Relaxed surfaces of HgMnFe4 (P4/nmm)

Miller indices refer to the conventional cell with roughly a = 2.9 Å, c = 19.3 Å. A slab's termination, or an adsorbate's site, needn't be the most stable one. Unless it was free, the lattice is the bulk crystal's, which may come from another functional.

A (001) slab (8 Fe, 2 Hg and 2 Mn atoms, net moment 29.2 μB), relaxed in r2SCAN:
12
Lattice="2.9429 0 0 0 2.9429 0 0 0 31.0482" pbc="T T F"
Hg 2.207 2.207 7.06
Mn 0.736 0.736 9.14
Fe 2.207 2.207 10.718
Fe 0.736 0.736 12.066
Fe 2.207 2.207 13.454
Fe 0.736 0.736 14.841
Fe 2.207 2.207 16.207
Fe 0.736 0.736 17.594
Fe 2.207 2.207 18.982
Fe 0.736 0.736 20.331
Mn 2.207 2.207 21.908
Hg 0.736 0.736 23.989

A (103) slab (32 Fe, 8 Hg and 8 Mn atoms, net moment 120.8 μB), relaxed in r2SCAN with the first 20 atoms held:
48
Lattice="2.9429 0 0 0 21.1935 0 0 0 27.6497" pbc="T T F"
Fe 2.207 3.469 11.716
Mn 0.736 14.237 11.794
Fe 0.736 7.846 12.103
Fe 0.736 1.628 12.491
Fe 2.207 12.21 12.484
Fe 2.207 5.992 12.872
Mn 2.207 20.794 13.18
Fe 0.736 10.369 13.259
Fe 0.736 4.121 13.633
Hg 0.736 18.345 13.677
Fe 2.207 8.491 14.017
Hg 2.207 15.46 13.973
Fe 2.207 2.243 14.391
Mn 0.736 13.011 14.47
Fe 0.736 6.62 14.778
Fe 0.736 0.402 15.166
Fe 2.207 10.984 15.159
Fe 2.207 4.766 15.547
Fe 0.736 9.143 15.934
Mn 2.207 19.568 15.856
Fe 0.736 4.187 7.362
Mn 2.207 2.118 7.867
Hg 0.736 20.889 8.064
Fe 0.736 6.58 8.42
Fe 2.207 4.678 9.135
Fe 0.736 9.064 9.545
Fe 0.736 2.814 9.879
Fe 2.207 7.197 10.221
Mn 2.207 0.744 10.492
Fe 0.736 11.588 10.706
Hg 0.736 19.391 10.785
Hg 2.207 16.578 10.887
Fe 0.736 5.337 11.017
Fe 2.207 9.711 11.358
Fe 0.736 2.901 16.292
Fe 2.207 7.275 16.633
Hg 0.736 17.227 16.763
Fe 2.207 1.024 16.944
Hg 2.207 14.415 16.865
Mn 0.736 11.868 17.158
Fe 0.736 5.415 17.429
Fe 2.207 9.798 17.771
Fe 2.207 3.548 18.104
Fe 0.736 7.934 18.515
Fe 2.207 6.032 19.229
Hg 2.207 12.917 19.586
Mn 0.736 10.494 19.783
Fe 2.207 8.425 20.287

A (105) slab (40 Fe, 10 Hg and 10 Mn atoms, net moment 149.8 μB), relaxed in r2SCAN with the first 36 atoms held:
60
Lattice="2.9429 0 0 0 24.2432 0 0 0 30.6413" pbc="T T F"
Fe 0.736 24.059 11.818
Hg 0.736 19.431 11.986
Mn 2.207 21.929 12.043
Fe 0.736 9.957 12.157
Fe 2.207 7.959 12.482
Fe 0.736 5.966 12.812
Fe 2.207 3.988 13.152
Fe 0.736 1.995 13.482
Fe 2.207 24.24 13.807
Mn 0.736 12.268 13.921
Hg 2.207 14.766 13.978
Fe 2.207 10.138 14.146
Fe 0.736 22.273 14.156
Hg 0.736 17.645 14.325
Mn 2.207 20.143 14.381
Fe 0.736 8.171 14.496
Fe 2.207 6.172 14.821
Fe 0.736 4.18 15.15
Fe 2.207 2.201 15.491
Fe 0.736 0.209 15.821
Fe 2.207 22.453 16.146
Mn 0.736 10.481 16.26
Hg 2.207 12.98 16.316
Fe 2.207 8.352 16.485
Fe 0.736 20.487 16.495
Hg 0.736 15.859 16.664
Mn 2.207 18.357 16.72
Fe 0.736 6.385 16.834
Fe 2.207 4.386 17.16
Fe 0.736 2.394 17.489
Fe 2.207 0.415 17.83
Fe 0.736 22.666 18.16
Fe 2.207 20.667 18.485
Mn 0.736 8.695 18.599
Hg 2.207 11.193 18.655
Fe 2.207 6.565 18.824
Hg 0.736 23.134 7.066
Mn 2.207 1.301 7.438
Fe 0.736 3.432 7.398
Fe 0.736 5.55 8.95
Fe 2.207 3.54 9.232
Hg 0.736 21.208 9.546
Fe 0.736 1.571 9.551
Mn 2.207 23.686 9.672
Fe 0.736 7.732 10.57
Fe 2.207 5.753 10.84
Fe 0.736 3.757 11.209
Fe 2.207 1.768 11.505
Fe 0.736 4.614 19.136
Fe 2.207 2.625 19.432
Fe 0.736 0.628 19.801
Fe 2.207 22.892 20.071
Mn 0.736 6.938 20.97
Fe 2.207 4.811 21.09
Hg 2.207 9.417 21.095
Fe 0.736 2.841 21.41
Fe 2.207 0.831 21.691
Fe 2.207 2.949 23.244
Mn 0.736 5.08 23.203
Hg 2.207 7.49 23.575

A (111) slab (48 Fe, 12 Hg and 12 Mn atoms, net moment 178.9 μB), relaxed in r2SCAN with the first 26 atoms held:
72
Lattice="4.1619 0 0 2.0809 19.3791 0 0 0 26.4765" pbc="T T F"
Hg 2.081 0.46 11.061
Mn 4.162 2.468 11.278
Fe 2.081 4.015 11.445
Fe 4.162 5.358 11.59
Fe 2.081 6.741 11.739
Fe 4.162 8.117 11.888
Fe 2.081 9.475 12.035
Fe 4.162 10.85 12.183
Fe 2.081 12.233 12.332
Fe 4.162 13.576 12.478
Mn 2.081 15.123 12.645
Hg 4.162 17.131 12.861
Hg 4.162 0.237 13.13
Mn 2.081 2.245 13.347
Fe 4.162 3.792 13.514
Fe 2.081 5.135 13.659
Fe 4.162 6.518 13.808
Fe 2.081 7.893 13.957
Fe 4.162 9.251 14.103
Fe 2.081 10.627 14.252
Fe 4.162 12.01 14.401
Fe 2.081 13.353 14.546
Mn 4.162 14.9 14.714
Hg 2.081 16.908 14.93
Hg 2.081 0.013 15.199
Mn 4.162 2.021 15.416
Mn 4.162 2.841 7.209
Fe 2.081 4.482 7.523
Fe 4.162 5.819 7.561
Fe 2.081 7.159 7.732
Fe 4.162 8.57 7.855
Fe 2.081 9.899 7.989
Hg 4.162 17.527 8.143
Fe 4.162 11.302 8.165
Fe 2.081 12.669 8.305
Hg 4.162 0.402 8.484
Fe 4.162 13.968 8.472
Mn 2.081 15.62 8.494
Mn 2.081 2.544 9.192
Fe 4.162 4.202 9.353
Fe 2.081 5.58 9.596
Fe 4.162 6.959 9.708
Fe 2.081 8.336 9.857
Fe 4.162 9.707 10.006
Fe 2.081 11.083 10.146
Fe 4.162 12.467 10.314
Fe 2.081 13.855 10.398
Mn 4.162 15.447 10.581
Hg 2.081 17.524 10.646
Fe 2.081 3.57 15.569
Fe 4.162 4.913 15.695
Fe 2.081 6.3 15.839
Fe 4.162 7.669 15.988
Fe 2.081 9.037 16.136
Fe 4.162 10.411 16.284
Fe 2.081 11.795 16.414
Fe 4.162 13.166 16.635
Mn 2.081 14.776 16.758
Hg 4.162 16.951 17.023
Mn 2.081 1.773 17.4
Fe 4.162 3.417 17.577
Fe 2.081 4.734 17.704
Fe 4.162 6.082 17.845
Fe 2.081 7.477 18.004
Fe 4.162 8.805 18.147
Fe 2.081 10.212 18.272
Fe 4.162 11.551 18.427
Fe 2.081 12.912 18.495
Mn 4.162 14.617 18.734
Hg 4.162 1.124 19.071
Hg 2.081 16.372 19.462
Hg 4.162 18.539 19.565

A (104) slab (40 Fe, 10 Hg and 10 Mn atoms, net moment 149.3 μB), relaxed in r2SCAN with the first 36 atoms held:
60
Lattice="2.9429 0 0 0 22.5785 0 0 0 30.5943" pbc="T T F"
Fe 2.207 2.585 11.611
Fe 2.207 8.833 11.98
Fe 0.736 0.665 12.163
Fe 0.736 6.886 12.514
Mn 2.207 21.149 12.607
Hg 2.207 15.759 12.762
Hg 0.736 18.658 12.809
Mn 0.736 13.268 12.965
Fe 2.207 4.953 13.058
Fe 2.207 11.173 13.409
Fe 0.736 3.005 13.592
Fe 0.736 9.253 13.961
Fe 2.207 1.051 14.122
Fe 2.207 7.299 14.491
Fe 0.736 21.71 14.674
Fe 0.736 5.351 15.025
Mn 2.207 19.615 15.118
Hg 2.207 14.224 15.274
Hg 0.736 17.124 15.321
Mn 0.736 11.734 15.476
Fe 2.207 3.419 15.569
Fe 2.207 9.639 15.92
Fe 0.736 1.471 16.103
Fe 0.736 7.719 16.472
Fe 2.207 22.095 16.634
Fe 2.207 5.765 17.002
Fe 0.736 20.175 17.185
Fe 0.736 3.817 17.537
Mn 2.207 18.08 17.629
Hg 2.207 12.69 17.785
Hg 0.736 15.59 17.832
Mn 0.736 10.199 17.987
Fe 2.207 1.884 18.08
Fe 2.207 8.104 18.432
Fe 0.736 22.515 18.615
Fe 0.736 6.185 18.983
Fe 0.736 3.819 7.374
Hg 0.736 21.848 7.53
Mn 2.207 1.703 7.631
Fe 0.736 6.08 8.709
Fe 2.207 4.112 9.188
Fe 0.736 2.186 9.7
Mn 2.207 0.087 10.065
Fe 0.736 8.411 10.112
Hg 0.736 20.189 10.194
Fe 2.207 6.473 10.57
Fe 0.736 4.529 11.139
Fe 0.736 10.773 11.569
Fe 2.207 20.575 19.025
Fe 2.207 4.24 19.455
Fe 0.736 2.297 20.025
Hg 2.207 11.159 20.4
Fe 2.207 0.359 20.482
Mn 0.736 8.682 20.53
Fe 2.207 6.584 20.894
Fe 0.736 4.658 21.406
Fe 2.207 2.69 21.885
Mn 0.736 7.066 22.963
Hg 2.207 9.5 23.065
Fe 2.207 4.95 23.22

A (102) slab (32 Fe, 8 Hg and 8 Mn atoms, net moment 120.8 μB), relaxed in r2SCAN with the first 20 atoms held:
48
Lattice="2.9429 0 0 0 20.146 0 0 0 26.9402" pbc="T T F"
Fe 2.207 13.167 11.357
Fe 0.736 8.792 11.559
Hg 0.736 19.406 11.724
Fe 2.207 4.402 11.756
Fe 0.736 11.445 12.369
Hg 2.207 16.587 12.401
Fe 2.207 7.055 12.567
Fe 0.736 2.68 12.769
Mn 0.736 14.225 13.219
Fe 2.207 9.685 13.37
Fe 0.736 5.303 13.57
Mn 2.207 0.762 13.722
Fe 2.207 12.307 14.171
Fe 0.736 7.932 14.373
Hg 0.736 18.547 14.539
Fe 2.207 3.542 14.571
Fe 0.736 10.585 15.184
Hg 2.207 15.727 15.216
Fe 2.207 6.196 15.381
Fe 0.736 1.821 15.583
Fe 0.736 4.398 7.396
Fe 0.736 6.993 8.097
Mn 2.207 2.381 8.16
Hg 0.736 20.079 8.653
Fe 0.736 9.637 8.87
Fe 2.207 5.223 9.036
Hg 2.207 17.328 9.19
Fe 0.736 12.298 9.68
Fe 2.207 7.886 9.782
Fe 0.736 3.48 9.997
Mn 0.736 15.07 10.29
Fe 2.207 10.536 10.574
Fe 0.736 6.149 10.813
Mn 2.207 1.557 10.895
Mn 0.736 13.431 16.046
Fe 2.207 8.838 16.127
Fe 0.736 4.451 16.366
Mn 2.207 20.063 16.65
Fe 2.207 11.508 16.944
Fe 0.736 7.102 17.158
Fe 2.207 2.689 17.26
Hg 0.736 17.805 17.75
Fe 0.736 9.764 17.904
Fe 2.207 5.351 18.07
Hg 2.207 15.054 18.288
Fe 2.207 7.995 18.843
Mn 0.736 12.606 18.78
Fe 2.207 10.589 19.544

A (101) slab (32 Fe, 8 Hg and 8 Mn atoms, net moment 120.8 μB), relaxed in r2SCAN with the first 18 atoms held:
48
Lattice="2.9429 0 0 0 19.4905 0 0 0 25.914" pbc="T T F"
Fe 0.736 9.643 10.878
Mn 2.207 2.454 11.269
Fe 0.736 12.385 11.297
Fe 2.207 5.328 11.708
Mn 0.736 15.259 11.736
Fe 2.207 8.07 12.127
Hg 0.736 0.235 12.418
Fe 2.207 10.788 12.542
Fe 0.736 3.77 12.958
Fe 2.207 13.498 12.956
Fe 0.736 6.481 13.372
Hg 2.207 17.033 13.496
Fe 0.736 9.198 13.787
Mn 2.207 2.01 14.178
Fe 0.736 11.941 14.206
Fe 2.207 4.883 14.617
Mn 0.736 14.815 14.645
Fe 2.207 7.626 15.036
Hg 2.207 17.524 7.143
Fe 0.736 4.757 7.351
Fe 0.736 7.395 7.691
Fe 0.736 10.091 8.08
Mn 2.207 2.893 8.41
Fe 0.736 12.812 8.502
Mn 0.736 15.596 8.729
Fe 2.207 5.774 8.882
Hg 0.736 0.57 9.094
Fe 2.207 8.497 9.247
Fe 2.207 11.218 9.653
Fe 2.207 13.934 10.033
Fe 0.736 4.204 10.094
Hg 2.207 17.537 10.407
Fe 0.736 6.929 10.52
Fe 2.207 10.34 15.394
Hg 0.736 19.222 15.507
Fe 2.207 13.065 15.82
Fe 0.736 3.334 15.881
Fe 0.736 6.051 16.261
Fe 0.736 8.772 16.667
Hg 2.207 16.699 16.82
Fe 0.736 11.495 17.032
Mn 2.207 1.673 17.185
Fe 2.207 4.457 17.412
Mn 0.736 14.376 17.504
Fe 2.207 7.178 17.834
Fe 2.207 9.874 18.223
Fe 2.207 12.512 18.563
Hg 0.736 19.235 18.771

A (112) slab (48 Fe, 12 Hg and 12 Mn atoms, net moment 179.5 μB), relaxed in r2SCAN with the first 27 atoms held:
72
Lattice="4.1619 0 0 0 19.7114 0 0 0 26.2301" pbc="T T F"
Fe 2.081 10.338 10.954
Mn 0 1.658 11.208
Fe 0 11.697 11.248
Fe 2.081 3.179 11.537
Fe 2.081 13.018 11.533
Fe 0 4.499 11.822
Mn 0 14.539 11.862
Fe 2.081 5.859 12.116
Hg 2.081 16.513 12.288
Fe 0 7.211 12.408
Fe 2.081 8.546 12.696
Hg 0 18.956 12.816
Fe 0 9.898 12.988
Mn 2.081 1.218 13.242
Fe 2.081 11.258 13.282
Fe 0 2.739 13.571
Fe 0 12.578 13.567
Fe 2.081 4.06 13.856
Mn 2.081 14.099 13.896
Fe 0 5.42 14.15
Hg 0 16.074 14.322
Fe 2.081 6.772 14.442
Fe 0 8.107 14.73
Hg 2.081 18.516 14.85
Fe 2.081 9.459 15.022
Mn 0 0.779 15.276
Fe 0 10.819 15.316
Mn 0 2.472 7.194
Fe 0 12.414 7.453
Fe 2.081 13.839 7.601
Hg 2.081 17.312 7.578
Fe 2.081 4.068 7.661
Mn 0 15.385 7.847
Fe 0 5.381 7.862
Hg 0 19.569 8.058
Fe 2.081 6.701 8.163
Fe 0 8.081 8.408
Fe 2.081 9.416 8.608
Mn 2.081 1.973 9.131
Fe 0 10.679 9.069
Fe 2.081 12.052 9.151
Fe 0 3.597 9.477
Fe 0 13.453 9.538
Fe 2.081 4.937 9.857
Mn 2.081 15.056 9.86
Fe 0 6.295 10.112
Hg 0 17.131 10.114
Fe 2.081 7.663 10.385
Hg 2.081 19.345 10.607
Fe 0 8.966 10.718
Fe 2.081 2.3 15.599
Fe 2.081 12.181 15.564
Fe 0 3.63 15.853
Mn 0 13.698 15.949
Fe 2.081 4.998 16.147
Fe 0 6.358 16.445
Hg 2.081 15.797 16.402
Fe 2.081 7.715 16.715
Fe 0 9.1 17.116
Mn 2.081 0.318 17.22
Fe 2.081 10.477 17.213
Fe 0 1.947 17.563
Fe 0 11.667 17.587
Fe 2.081 3.251 17.84
Mn 2.081 13.261 17.908
Fe 0 4.568 18.099
Fe 2.081 5.978 18.4
Fe 0 7.239 18.721
Fe 2.081 8.707 18.825
Hg 0 14.991 18.756
Hg 0 19.208 18.806
Hg 2.081 17.184 19.029

A (113) slab (48 Fe, 12 Hg and 12 Mn atoms, net moment 178.4 μB), relaxed in r2SCAN with the first 28 atoms held:
72
Lattice="4.1619 0 0 2.0809 20.2532 0 0 0 26.1219" pbc="T T F"
Fe 2.081 6.911 10.871
Mn 4.162 0.865 11.099
Mn 2.081 14.257 11.063
Fe 4.162 8.211 11.292
Fe 2.081 2.345 11.579
Fe 2.081 9.527 11.718
Hg 4.162 16.178 11.686
Fe 4.162 3.63 11.995
Fe 4.162 10.85 12.147
Fe 2.081 4.954 12.424
Hg 2.081 18.555 12.456
Fe 2.081 12.135 12.563
Fe 4.162 6.27 12.85
Mn 4.162 13.615 13.043
Mn 2.081 0.224 13.079
Fe 2.081 7.569 13.271
Fe 4.162 1.704 13.559
Fe 4.162 8.885 13.698
Hg 2.081 15.537 13.666
Fe 2.081 2.989 13.975
Fe 2.081 10.209 14.127
Fe 4.162 4.312 14.404
Hg 4.162 17.914 14.436
Fe 4.162 11.494 14.543
Fe 2.081 5.628 14.83
Mn 2.081 12.974 15.023
Mn 2.081 19.835 15.058
Fe 4.162 6.928 15.251
Mn 4.161 2.187 7.179
Fe 4.164 9.315 7.585
Hg 2.083 15.772 7.603
Fe 2.08 3.644 7.808
Fe 2.082 10.774 7.842
Hg 4.163 17.771 7.763
Fe 4.161 4.901 8.115
Hg 2.08 19.858 8.122
Fe 4.163 11.99 8.286
Fe 2.081 6.2 8.484
Fe 2.083 13.299 8.686
Fe 4.162 7.429 9.021
Mn 2.08 1.418 9.101
Fe 2.081 8.771 9.236
Mn 4.163 14.886 9.163
Fe 4.161 2.965 9.597
Fe 4.162 10.109 9.784
Fe 2.08 4.274 10.07
Fe 2.081 11.447 10.193
Hg 4.164 19.118 10.428
Fe 4.162 5.567 10.493
Fe 4.161 12.763 10.593
Fe 2.081 1.076 15.528
Fe 2.081 8.272 15.628
Hg 4.16 14.974 15.694
Fe 4.162 2.392 15.929
Fe 4.162 9.565 16.052
Fe 2.081 3.73 16.338
Fe 2.081 10.874 16.525
Fe 4.162 5.068 16.886
Mn 4.162 12.421 17.021
Mn 4.16 19.207 16.959
Fe 2.081 6.41 17.101
Fe 4.16 0.54 17.436
Fe 4.162 7.639 17.638
Fe 2.079 1.849 17.835
Fe 2.082 8.938 18.006
Hg 2.082 14.234 18
Fe 4.16 3.065 18.28
Fe 4.163 10.195 18.314
Hg 4.161 16.322 18.359
Fe 2.079 4.524 18.537
Hg 2.078 18.32 18.519
Mn 2.082 11.652 18.943
